Relaxed structures from a DFT study of the etch step *Al + *NH2 + HI(g) → *Al-I + NH3(g) (HI turning NH2 into NH3) on AlN(0001), with NH2 on three in four of the top Al atoms and NH3 on the rest

They can include metastable forms, forms that only their symmetry keeps from distorting, and reference structures, such as a clean host or a free molecule. Many lattices were held, and may come from another functional. Learned potentials proposed many of the starting structures, and made any amorphous part.

A slab (48 Al, 37 H, 1 I and 60 N atoms), relaxed in r2SCAN+rVV10 with the first 57 atoms held:
146
Lattice="10.7517 0 0 -5.3759 9.3113 0 0 0 27.5" pbc="T T F"
H 1.787 0.009 6
H -0.886 1.552 6
H 1.786 3.095 6
H 7.163 3.113 6
H 4.49 4.656 6
H 1.787 6.216 6
H 7.163 6.199 6
H -0.885 7.759 6
H 1.787 9.303 6
N 7.169 0.002 7.022
N 4.48 1.552 7.023
N 9.854 1.552 7.022
N 1.793 3.106 7.022
N 7.169 3.103 7.022
N -0.896 4.656 7.023
N 4.478 4.656 7.022
N -3.583 6.209 7.023
N 1.793 6.206 7.022
N -0.897 7.76 7.023
N 4.48 7.759 7.023
N -3.583 9.31 7.023
Al 3.621 0.063 7.587
Al 0.896 1.552 7.617
Al 6.199 1.552 7.587
Al 3.62 3.041 7.587
Al -1.755 3.167 7.587
Al 0.823 4.656 7.587
Al 6.272 4.656 7.617
Al -1.755 6.144 7.587
Al 3.62 6.271 7.587
Al 0.896 7.76 7.617
Al 6.199 7.759 7.587
Al 3.621 9.248 7.587
N 3.584 0 9.482
N 8.96 0 9.482
N 0.896 1.552 9.482
N 6.272 1.552 9.482
N -1.792 3.104 9.482
N 3.584 3.104 9.482
N 0.896 4.656 9.482
N 6.272 4.656 9.482
N -1.792 6.207 9.482
N 3.584 6.207 9.482
N -4.48 7.759 9.482
N 0.896 7.759 9.482
Al 1.792 0 10.07
Al 7.168 0 10.07
Al -0.896 1.552 10.07
Al 4.48 1.552 10.07
Al 1.792 3.104 10.07
Al 7.168 3.104 10.07
Al -0.896 4.656 10.07
Al 4.48 4.656 10.07
Al -3.584 6.207 10.07
Al 1.792 6.207 10.07
Al -0.896 7.759 10.07
Al 4.48 7.759 10.07
N 1.796 0.008 11.949
N -0.89 1.553 11.942
N 1.784 3.109 11.946
N 7.165 3.108 11.943
N 4.483 4.653 11.944
N 4.473 1.549 11.956
N -0.897 4.659 11.954
N -3.58 6.204 11.951
N 1.79 6.212 11.956
N -0.893 7.753 11.962
N 4.486 7.756 11.95
N 1.788 9.302 11.953
Al 8.968 0.003 12.542
Al 6.273 1.557 12.542
Al 0.897 1.56 12.575
Al -1.79 3.104 12.564
Al 3.571 3.112 12.561
Al 0.891 4.658 12.586
Al 6.27 4.657 12.574
Al -1.795 6.198 12.584
Al 3.587 6.2 12.562
Al -4.467 7.762 12.559
Al 0.895 7.752 12.578
Al -1.795 9.303 12.562
N 6.271 1.546 14.418
N 0.897 1.563 14.442
N 3.57 3.102 14.435
N 8.953 3.096 14.427
N 6.267 4.655 14.443
N 3.599 6.203 14.437
N -4.46 7.775 14.431
N 3.588 9.308 14.419
N 0.891 4.675 14.463
N -1.798 6.209 14.486
N 0.888 7.764 14.486
N -1.781 9.295 14.463
Al 7.187 0.01 14.986
Al 4.484 1.561 14.959
Al -0.901 7.746 15.024
Al 4.499 7.76 14.97
Al 1.787 0.024 15.073
Al -0.892 1.559 15.057
Al 1.775 3.117 15.095
Al 7.168 3.109 15.053
Al -0.907 4.633 15.111
Al 4.484 4.644 15.077
Al 1.815 6.207 15.095
Al 7.141 6.204 15.09
N 7.315 0.239 16.896
N 1.858 0.254 16.893
N -0.838 1.451 16.913
N 4.419 1.665 16.88
N 7.195 2.951 16.899
N 1.683 3.225 16.92
N 4.5 4.469 16.915
N -1.078 4.554 16.936
N 6.905 6.242 16.913
N 2.056 6.402 16.906
N 4.557 7.806 16.89
H 3.474 1.305 17.127
H 7.184 1.308 17.077
H 4.511 2.683 17.104
H 8.257 0.057 17.232
H -0.057 2.054 17.182
H 8.03 3.472 17.2
H 5.36 7.193 17.167
H 3.661 7.428 17.237
H 4.703 8.779 17.206
H 0.986 0.551 17.317
H 2.751 5.77 17.284
H 5.087 1.143 17.433
H 9.119 1.893 17.365
H 6.405 3.369 17.38
H -0.319 4.066 17.395
H 1.587 4.124 17.369
H 3.624 4.252 17.376
H -1.2 5.437 17.411
H 7.114 5.393 17.428
H -3.336 6.964 17.408
H 1.306 8.968 17.445
H 5.071 5.075 17.491
H 1.273 6.432 17.545
H -3.102 8.881 17.507
H 1.953 2.512 17.579
I -0.839 7.823 17.874
H -2.264 4.406 19.081
N 7.749 4.736 19.7
H -2.709 5.654 20.022
H 7.751 4.128 20.513

A slab (48 Al, 34 H, 1 I and 59 N atoms), relaxed in r2SCAN+rVV10 with the first 57 atoms held:
142
Lattice="10.7517 0 0 -5.3759 9.3113 0 0 0 27.5" pbc="T T F"
H 1.787 0.009 6
H -0.886 1.552 6
H 1.786 3.095 6
H 7.163 3.113 6
H 4.49 4.656 6
H 1.787 6.216 6
H 7.163 6.199 6
H -0.885 7.759 6
H 1.787 9.303 6
N 7.169 0.002 7.022
N 4.48 1.552 7.023
N 9.854 1.552 7.022
N 1.793 3.106 7.022
N 7.169 3.103 7.022
N -0.896 4.656 7.023
N 4.478 4.656 7.022
N -3.583 6.209 7.023
N 1.793 6.206 7.022
N -0.897 7.76 7.023
N 4.48 7.759 7.023
N -3.583 9.31 7.023
Al 3.621 0.063 7.587
Al 0.896 1.552 7.617
Al 6.199 1.552 7.587
Al 3.62 3.041 7.587
Al -1.755 3.167 7.587
Al 0.823 4.656 7.587
Al 6.272 4.656 7.617
Al -1.755 6.144 7.587
Al 3.62 6.271 7.587
Al 0.896 7.76 7.617
Al 6.199 7.759 7.587
Al 3.621 9.248 7.587
N 3.584 0 9.482
N 8.96 0 9.482
N 0.896 1.552 9.482
N 6.272 1.552 9.482
N -1.792 3.104 9.482
N 3.584 3.104 9.482
N 0.896 4.656 9.482
N 6.272 4.656 9.482
N -1.792 6.207 9.482
N 3.584 6.207 9.482
N -4.48 7.759 9.482
N 0.896 7.759 9.482
Al 1.792 0 10.07
Al 7.168 0 10.07
Al -0.896 1.552 10.07
Al 4.48 1.552 10.07
Al 1.792 3.104 10.07
Al 7.168 3.104 10.07
Al -0.896 4.656 10.07
Al 4.48 4.656 10.07
Al -3.584 6.207 10.07
Al 1.792 6.207 10.07
Al -0.896 7.759 10.07
Al 4.48 7.759 10.07
N -0.893 1.551 11.944
N 1.787 3.102 11.941
N 7.166 3.104 11.947
N 4.486 4.653 11.942
N 1.789 6.216 11.947
N 4.483 7.76 11.947
N 1.796 0.005 11.952
N 4.479 1.547 11.96
N -0.901 4.66 11.958
N -3.581 6.203 11.954
N -0.892 7.759 11.962
N 1.787 9.307 11.953
Al 3.587 6.203 12.548
Al 8.959 0.002 12.559
Al 0.893 1.554 12.575
Al 6.276 1.554 12.57
Al 3.578 3.108 12.552
Al 8.957 3.096 12.563
Al 0.9 4.658 12.551
Al 6.273 4.652 12.578
Al -1.795 6.212 12.575
Al -4.475 7.762 12.56
Al 0.899 7.761 12.585
Al -1.794 9.307 12.573
N 0.891 1.557 14.442
N 3.57 3.107 14.423
N 8.96 3.098 14.439
N 0.898 4.663 14.421
N 3.587 6.2 14.416
N -4.475 7.765 14.433
N 3.579 9.306 14.432
N 6.271 1.559 14.453
N 6.273 4.649 14.45
N -1.789 6.22 14.484
N 0.894 7.76 14.484
N -1.785 9.301 14.478
Al 4.478 1.571 14.992
Al -0.888 4.645 14.986
Al 4.48 7.755 14.978
Al 1.778 0.009 15.085
Al 7.173 0.014 15.086
Al 9.858 1.54 15.077
Al 1.779 3.107 15.056
Al 7.175 3.113 15.084
Al 4.479 4.65 15.056
Al 1.807 6.197 15.058
Al 7.14 6.21 15.086
Al -0.889 7.763 15.056
N 7.231 0.089 16.91
N 1.749 0.183 16.906
N 9.837 1.372 16.905
N 4.327 1.704 16.909
N 1.633 3.146 16.911
N 7.261 3.203 16.927
N -0.851 4.517 16.905
N 4.479 4.531 16.912
N 1.908 6.194 16.903
N 6.959 6.187 16.916
N 4.458 7.65 16.902
H 4.384 2.731 17.145
H 0.019 3.974 17.144
H 0.806 0.431 17.211
H 3.4 1.318 17.163
H -1.713 4.038 17.203
H 3.599 7.147 17.191
H 5.3 7.111 17.184
H 8.961 0.98 17.253
H 1.597 2.185 17.251
H 3.689 5.019 17.327
H 5.288 5.034 17.276
H 1.716 5.292 17.327
H 7.256 5.293 17.304
H 4.482 8.587 17.309
H 6.852 0.891 17.388
H 5.017 1.17 17.427
H 7.818 2.502 17.398
H 2.417 3.556 17.408
H -0.815 5.417 17.389
H 1.253 6.813 17.366
H -3.3 6.894 17.444
H 6.426 3.377 17.473
H 1.751 8.604 17.516
H -0.523 2.027 17.567
H -3.243 8.826 17.555
I -0.928 7.803 17.884

A slab (48 Al, 34 H, 1 I and 59 N atoms), relaxed in r2SCAN+rVV10 with the first 57 atoms held:
142
Lattice="10.7517 0 0 -5.3759 9.3113 0 0 0 27.5" pbc="T T F"
H 1.787 0.009 6
H -0.886 1.552 6
H 1.786 3.095 6
H 7.163 3.113 6
H 4.49 4.656 6
H 1.787 6.216 6
H 7.163 6.199 6
H -0.885 7.759 6
H 1.787 9.303 6
N 7.169 0.002 7.022
N 4.48 1.552 7.023
N 9.854 1.552 7.022
N 1.793 3.106 7.022
N 7.169 3.103 7.022
N -0.896 4.656 7.023
N 4.478 4.656 7.022
N -3.583 6.209 7.023
N 1.793 6.206 7.022
N -0.897 7.76 7.023
N 4.48 7.759 7.023
N -3.583 9.31 7.023
Al 3.621 0.063 7.587
Al 0.896 1.552 7.617
Al 6.199 1.552 7.587
Al 3.62 3.041 7.587
Al -1.755 3.167 7.587
Al 0.823 4.656 7.587
Al 6.272 4.656 7.617
Al -1.755 6.144 7.587
Al 3.62 6.271 7.587
Al 0.896 7.76 7.617
Al 6.199 7.759 7.587
Al 3.621 9.248 7.587
N 3.584 0 9.482
N 8.96 0 9.482
N 0.896 1.552 9.482
N 6.272 1.552 9.482
N -1.792 3.104 9.482
N 3.584 3.104 9.482
N 0.896 4.656 9.482
N 6.272 4.656 9.482
N -1.792 6.207 9.482
N 3.584 6.207 9.482
N -4.48 7.759 9.482
N 0.896 7.759 9.482
Al 1.792 0 10.07
Al 7.168 0 10.07
Al -0.896 1.552 10.07
Al 4.48 1.552 10.07
Al 1.792 3.104 10.07
Al 7.168 3.104 10.07
Al -0.896 4.656 10.07
Al 4.48 4.656 10.07
Al -3.584 6.207 10.07
Al 1.792 6.207 10.07
Al -0.896 7.759 10.07
Al 4.48 7.759 10.07
N 1.796 0.007 11.949
N -0.892 1.549 11.942
N 1.786 3.107 11.945
N 7.166 3.106 11.944
N 4.484 4.652 11.946
N 1.786 9.306 11.95
N 4.477 1.55 11.96
N -0.899 4.66 11.959
N 1.794 6.216 11.952
N 7.168 6.204 11.953
N -0.891 7.756 11.958
N 4.483 7.758 11.951
Al 8.957 0.002 12.557
Al 0.894 1.557 12.574
Al 6.278 1.554 12.561
Al 3.574 3.11 12.562
Al 8.958 3.095 12.556
Al 0.901 4.662 12.563
Al 6.27 4.652 12.578
Al -1.798 6.211 12.571
Al 3.59 6.201 12.563
Al -4.474 7.765 12.559
Al 0.899 7.759 12.585
Al -1.793 9.305 12.563
N 0.894 1.561 14.44
N 6.273 1.559 14.437
N 3.561 3.103 14.44
N 8.961 3.094 14.428
N 6.27 4.649 14.45
N 0.895 4.679 14.44
N 3.602 6.196 14.44
N -4.468 7.775 14.432
N 3.574 9.308 14.427
N -1.801 6.219 14.477
N 0.891 7.759 14.48
N -1.782 9.294 14.462
Al 4.482 1.561 14.969
Al -0.9 4.646 14.976
Al -0.891 7.757 15.038
Al 4.485 7.766 14.977
Al 1.787 0.019 15.075
Al 7.169 0.018 15.09
Al 9.859 1.54 15.073
Al 1.765 3.112 15.078
Al 7.175 3.106 15.072
Al 4.484 4.635 15.078
Al 1.817 6.213 15.08
Al 7.131 6.211 15.081
N 7.203 0.071 16.911
N 1.824 0.248 16.897
N 9.835 1.352 16.902
N 4.375 1.594 16.884
N 1.56 3.199 16.91
N 7.272 3.19 16.916
N 4.519 4.442 16.92
N -0.955 4.498 16.887
N 6.91 6.186 16.91
N 2.019 6.307 16.902
N 4.539 7.771 16.897
H 3.419 1.251 17.13
H -0.145 3.893 17.133
H -1.865 4.054 17.13
H 0.91 0.574 17.212
H 4.528 2.572 17.18
H 5.329 7.158 17.184
H 3.637 7.431 17.246
H 4.685 8.74 17.211
H 5.046 0.972 17.326
H 8.956 0.973 17.255
H 7.143 5.272 17.293
H 2.759 5.741 17.294
H 7.773 2.457 17.398
H 6.406 3.392 17.405
H 1.773 4.066 17.384
H 3.67 4.213 17.418
H -0.883 5.377 17.403
H -3.297 6.85 17.446
H 1.739 8.514 17.419
H 6.857 0.828 17.477
H -0.521 2.022 17.544
H 1.795 2.403 17.487
H 5.075 5.098 17.458
H -3.24 8.84 17.534
H 1.266 6.392 17.57
I -0.912 7.725 17.863

A slab (48 Al, 34 H, 1 I and 59 N atoms), relaxed in r2SCAN+rVV10 with the first 57 atoms held:
142
Lattice="10.7517 0 0 -5.3759 9.3113 0 0 0 27.5" pbc="T T F"
H 1.787 0.009 6
H -0.886 1.552 6
H 1.786 3.095 6
H 7.163 3.113 6
H 4.49 4.656 6
H 1.787 6.216 6
H 7.163 6.199 6
H -0.885 7.759 6
H 1.787 9.303 6
N 7.169 0.002 7.022
N 4.48 1.552 7.023
N 9.854 1.552 7.022
N 1.793 3.106 7.022
N 7.169 3.103 7.022
N -0.896 4.656 7.023
N 4.478 4.656 7.022
N -3.583 6.209 7.023
N 1.793 6.206 7.022
N -0.897 7.76 7.023
N 4.48 7.759 7.023
N -3.583 9.31 7.023
Al 3.621 0.063 7.587
Al 0.896 1.552 7.617
Al 6.199 1.552 7.587
Al 3.62 3.041 7.587
Al -1.755 3.167 7.587
Al 0.823 4.656 7.587
Al 6.272 4.656 7.617
Al -1.755 6.144 7.587
Al 3.62 6.271 7.587
Al 0.896 7.76 7.617
Al 6.199 7.759 7.587
Al 3.621 9.248 7.587
N 3.584 0 9.482
N 8.96 0 9.482
N 0.896 1.552 9.482
N 6.272 1.552 9.482
N -1.792 3.104 9.482
N 3.584 3.104 9.482
N 0.896 4.656 9.482
N 6.272 4.656 9.482
N -1.792 6.207 9.482
N 3.584 6.207 9.482
N -4.48 7.759 9.482
N 0.896 7.759 9.482
Al 1.792 0 10.07
Al 7.168 0 10.07
Al -0.896 1.552 10.07
Al 4.48 1.552 10.07
Al 1.792 3.104 10.07
Al 7.168 3.104 10.07
Al -0.896 4.656 10.07
Al 4.48 4.656 10.07
Al -3.584 6.207 10.07
Al 1.792 6.207 10.07
Al -0.896 7.759 10.07
Al 4.48 7.759 10.07
N 1.793 0.007 11.95
N -0.888 1.555 11.943
N 4.466 1.553 11.949
N 1.783 3.107 11.945
N 7.169 3.113 11.942
N 4.488 4.653 11.945
N 1.795 6.203 11.947
N -0.898 4.66 11.953
N -3.582 6.204 11.953
N -0.901 7.754 11.952
N 4.489 7.758 11.95
N 1.789 9.304 11.98
Al 8.994 0.004 12.534
Al 6.255 1.583 12.516
Al 0.88 7.724 12.54
Al 0.9 1.56 12.586
Al -1.787 3.108 12.578
Al 3.567 3.118 12.565
Al 0.889 4.652 12.587
Al 6.274 4.66 12.59
Al -1.799 6.198 12.591
Al 3.593 6.199 12.566
Al -4.464 7.76 12.576
Al -1.8 9.306 12.567
N 6.252 1.555 14.402
N 3.568 3.111 14.435
N 8.962 3.097 14.438
N 3.606 6.206 14.434
N 0.886 7.748 14.444
N -4.464 7.775 14.447
N 3.586 9.31 14.436
N 0.894 1.561 14.451
N 6.28 4.646 14.461
N 0.891 4.676 14.456
N -1.793 6.221 14.483
N -1.78 9.303 14.459
Al 7.162 0.006 14.697
Al 4.465 1.569 14.98
Al 4.501 7.75 15.014
Al -0.899 7.757 15.047
Al 1.792 0.026 15.097
Al -0.886 1.57 15.099
Al 1.77 3.12 15.106
Al 7.184 3.093 15.096
Al -0.903 4.646 15.123
Al 4.49 4.648 15.087
Al 1.82 6.2 15.089
Al 7.151 6.205 15.115
N 1.878 0.254 16.908
N 9.852 1.357 16.93
N 4.514 1.738 16.884
N 7.251 2.809 16.898
N 1.672 3.212 16.921
N 4.535 4.509 16.922
N -1.041 4.603 16.946
N 6.958 6.242 16.938
N 2.093 6.395 16.88
N 4.525 7.874 16.919
H 4.562 2.773 17.066
H 3.638 1.337 17.245
H 8.097 3.29 17.218
H 2.852 5.818 17.222
H 4.628 8.886 17.175
H 0.995 0.531 17.326
H 5.307 1.304 17.346
H 8.912 1.49 17.302
H 5.31 7.296 17.265
H 3.62 7.523 17.263
H -0.33 2.078 17.368
H 1.68 4.098 17.405
H -0.236 4.191 17.403
H 7.176 5.39 17.448
H -1.244 5.482 17.402
H -3.302 6.975 17.435
H 1.897 2.443 17.535
H 6.503 3.182 17.471
H 3.698 4.317 17.457
H 5.184 5.074 17.457
H -3.049 8.905 17.527
H 1.355 6.421 17.566
I -0.627 7.967 17.723
H -2.28 4.328 19.029
N 7.646 4.369 19.625
H 7.497 3.425 19.968
H 7.89 4.936 20.431

A slab (48 Al, 37 H, 1 I and 60 N atoms), relaxed in r2SCAN+rVV10 with the first 57 atoms held:
146
Lattice="10.7517 0 0 -5.3759 9.3113 0 0 0 27.5" pbc="T T F"
H 1.787 0.009 6
H -0.886 1.552 6
H 1.786 3.095 6
H 7.163 3.113 6
H 4.49 4.656 6
H 1.787 6.216 6
H 7.163 6.199 6
H -0.885 7.759 6
H 1.787 9.303 6
N 7.169 0.002 7.022
N 4.48 1.552 7.023
N 9.854 1.552 7.022
N 1.793 3.106 7.022
N 7.169 3.103 7.022
N -0.896 4.656 7.023
N 4.478 4.656 7.022
N -3.583 6.209 7.023
N 1.793 6.206 7.022
N -0.897 7.76 7.023
N 4.48 7.759 7.023
N -3.583 9.31 7.023
Al 3.621 0.063 7.587
Al 0.896 1.552 7.617
Al 6.199 1.552 7.587
Al 3.62 3.041 7.587
Al -1.755 3.167 7.587
Al 0.823 4.656 7.587
Al 6.272 4.656 7.617
Al -1.755 6.144 7.587
Al 3.62 6.271 7.587
Al 0.896 7.76 7.617
Al 6.199 7.759 7.587
Al 3.621 9.248 7.587
N 3.584 0 9.482
N 8.96 0 9.482
N 0.896 1.552 9.482
N 6.272 1.552 9.482
N -1.792 3.104 9.482
N 3.584 3.104 9.482
N 0.896 4.656 9.482
N 6.272 4.656 9.482
N -1.792 6.207 9.482
N 3.584 6.207 9.482
N -4.48 7.759 9.482
N 0.896 7.759 9.482
Al 1.792 0 10.07
Al 7.168 0 10.07
Al -0.896 1.552 10.07
Al 4.48 1.552 10.07
Al 1.792 3.104 10.07
Al 7.168 3.104 10.07
Al -0.896 4.656 10.07
Al 4.48 4.656 10.07
Al -3.584 6.207 10.07
Al 1.792 6.207 10.07
Al -0.896 7.759 10.07
Al 4.48 7.759 10.07
N 1.797 0.008 11.948
N -0.89 1.553 11.941
N 1.784 3.11 11.946
N 7.165 3.108 11.943
N 4.483 4.653 11.943
N 4.486 7.757 11.949
N 4.473 1.549 11.957
N -0.897 4.66 11.953
N -3.58 6.204 11.951
N 1.79 6.213 11.956
N -0.893 7.753 11.962
N 1.788 9.303 11.953
Al 8.968 0.003 12.541
Al 6.273 1.558 12.542
Al 0.898 1.561 12.574
Al -1.79 3.105 12.563
Al 3.571 3.113 12.562
Al 0.891 4.659 12.587
Al 6.269 4.657 12.575
Al -1.795 6.198 12.583
Al 3.587 6.2 12.563
Al -4.468 7.763 12.557
Al 0.895 7.752 12.578
Al -1.794 9.304 12.562
N 6.271 1.547 14.42
N 0.898 1.563 14.439
N 3.57 3.103 14.437
N 8.955 3.096 14.425
N 6.267 4.655 14.443
N 3.6 6.203 14.438
N -4.46 7.777 14.428
N 3.588 9.309 14.418
N 0.89 4.675 14.464
N -1.798 6.211 14.485
N 0.888 7.765 14.487
N -1.78 9.295 14.464
Al 7.187 0.01 14.985
Al 4.484 1.562 14.961
Al -0.901 7.745 15.024
Al 4.499 7.76 14.97
Al 1.787 0.025 15.071
Al -0.892 1.56 15.054
Al 1.773 3.118 15.094
Al 7.171 3.109 15.053
Al -0.907 4.634 15.113
Al 4.485 4.646 15.082
Al 1.815 6.207 15.097
Al 7.141 6.206 15.083
N 7.317 0.236 16.897
N 1.856 0.255 16.891
N 9.91 1.455 16.912
N 4.414 1.661 16.882
N 7.191 2.957 16.903
N 1.678 3.23 16.918
N 4.49 4.466 16.92
N -1.098 4.561 16.93
N 6.899 6.246 16.905
N 2.054 6.405 16.908
N 4.558 7.807 16.891
H 3.466 1.301 17.125
H 7.177 1.296 17.084
H 4.505 2.678 17.111
H 8.262 0.062 17.227
H -0.059 2.058 17.177
H 8.022 3.496 17.193
H 5.367 7.194 17.16
H 3.665 7.426 17.24
H 4.704 8.778 17.21
H 0.985 0.555 17.315
H 2.744 5.768 17.287
H 5.077 1.134 17.436
H 9.116 1.907 17.354
H 6.389 3.383 17.358
H -0.377 4.072 17.444
H 1.542 4.126 17.364
H 3.606 4.236 17.359
H -1.31 5.412 17.427
H 7.053 5.381 17.412
H -3.32 6.939 17.416
H 1.314 8.955 17.444
H 5.044 5.061 17.524
H 1.264 6.427 17.539
H -3.114 8.874 17.503
H 1.941 2.522 17.586
I -0.843 7.818 17.879
H 7.605 3.661 19.464
N 7.203 4.556 19.728
H -2.785 5.226 19.703
H 6.916 4.475 20.697

A slab (48 Al, 37 H, 1 I and 60 N atoms), relaxed in r2SCAN+rVV10 with the first 57 atoms held:
146
Lattice="10.7517 0 0 -5.3759 9.3113 0 0 0 27.5" pbc="T T F"
H 1.787 0.009 6
H -0.886 1.552 6
H 1.786 3.095 6
H 7.163 3.113 6
H 4.49 4.656 6
H 1.787 6.216 6
H 7.163 6.199 6
H -0.885 7.759 6
H 1.787 9.303 6
N 7.169 0.002 7.022
N 4.48 1.552 7.023
N 9.854 1.552 7.022
N 1.793 3.106 7.022
N 7.169 3.103 7.022
N -0.896 4.656 7.023
N 4.478 4.656 7.022
N -3.583 6.209 7.023
N 1.793 6.206 7.022
N -0.897 7.76 7.023
N 4.48 7.759 7.023
N -3.583 9.31 7.023
Al 3.621 0.063 7.587
Al 0.896 1.552 7.617
Al 6.199 1.552 7.587
Al 3.62 3.041 7.587
Al -1.755 3.167 7.587
Al 0.823 4.656 7.587
Al 6.272 4.656 7.617
Al -1.755 6.144 7.587
Al 3.62 6.271 7.587
Al 0.896 7.76 7.617
Al 6.199 7.759 7.587
Al 3.621 9.248 7.587
N 3.584 0 9.482
N 8.96 0 9.482
N 0.896 1.552 9.482
N 6.272 1.552 9.482
N -1.792 3.104 9.482
N 3.584 3.104 9.482
N 0.896 4.656 9.482
N 6.272 4.656 9.482
N -1.792 6.207 9.482
N 3.584 6.207 9.482
N -4.48 7.759 9.482
N 0.896 7.759 9.482
Al 1.792 0 10.07
Al 7.168 0 10.07
Al -0.896 1.552 10.07
Al 4.48 1.552 10.07
Al 1.792 3.104 10.07
Al 7.168 3.104 10.07
Al -0.896 4.656 10.07
Al 4.48 4.656 10.07
Al -3.584 6.207 10.07
Al 1.792 6.207 10.07
Al -0.896 7.759 10.07
Al 4.48 7.759 10.07
N -0.884 4.652 11.938
N 1.799 6.217 11.947
N 7.124 6.203 11.914
N -0.884 7.755 11.938
N 1.808 0.006 11.959
N 7.164 0.002 11.959
N 4.479 1.539 11.974
N -0.89 1.561 11.963
N 1.788 3.101 11.952
N 7.181 3.11 11.96
N 4.474 4.642 11.951
N 4.476 7.767 11.957
Al -1.83 6.2 12.46
Al 8.96 0.014 12.564
Al 0.902 1.552 12.594
Al 6.278 1.565 12.569
Al -1.776 3.121 12.598
Al 3.572 3.096 12.58
Al 0.909 4.666 12.565
Al 6.261 4.65 12.577
Al 3.59 6.2 12.567
Al -4.476 7.769 12.553
Al 0.901 7.754 12.572
Al -1.779 9.281 12.596
N -1.918 6.192 14.266
N 6.248 4.641 14.449
N 0.926 4.703 14.441
N 3.613 6.202 14.446
N -4.478 7.79 14.425
N 8.949 0.021 14.453
N 0.91 1.545 14.471
N 6.288 1.573 14.457
N 3.562 3.07 14.466
N -1.743 3.166 14.511
N 0.902 7.757 14.468
N -1.734 9.219 14.522
Al 7.162 0.007 15.006
Al 4.494 1.524 15.007
Al -0.869 4.803 14.994
Al 7.113 6.21 15.021
Al -0.886 7.553 15.011
Al 4.495 7.774 14.973
Al -0.876 1.573 15.111
Al 1.757 3.122 15.096
Al 7.198 3.141 15.105
Al 4.475 4.626 15.088
Al 1.841 6.235 15.117
Al -3.558 9.309 15.105
N -0.741 6.125 16.43
N 1.962 0.157 16.928
N 7.166 0.204 16.936
N 4.376 1.612 16.929
N 7.232 3.017 16.947
N 1.519 3.326 16.905
N 4.505 4.47 16.929
H -1.656 6.152 16.889
N 7.039 6.243 16.871
N 2.085 6.48 16.933
N 4.589 7.864 16.891
N 9.919 1.41 16.96
H 7.13 1.259 17.114
H 3.374 1.362 17.099
H 4.547 2.598 17.2
H -0.069 6.118 17.185
H 5.393 7.301 17.206
H 3.707 7.449 17.228
H 4.679 8.866 17.175
H -0.087 2.036 17.268
H 1.496 4.268 17.28
H 9.096 1.748 17.446
H 6.388 3.383 17.38
H 3.634 4.282 17.411
H 7.247 5.401 17.398
H 2.735 5.877 17.419
H -3.376 7.035 17.409
H 2.654 9.197 17.365
H 1.146 0.366 17.49
H 8.012 3.406 17.484
H 5.07 5.119 17.465
H -2.771 8.926 17.503
H 1.046 9.054 17.487
H 4.871 0.984 17.568
H 1.833 2.682 17.619
H 1.455 6.883 17.62
H -0.443 3.959 18.424
N -1.32 4.218 18.872
H -1.217 5.188 19.17
I -0.608 8.177 19.216
H -1.382 3.664 19.721
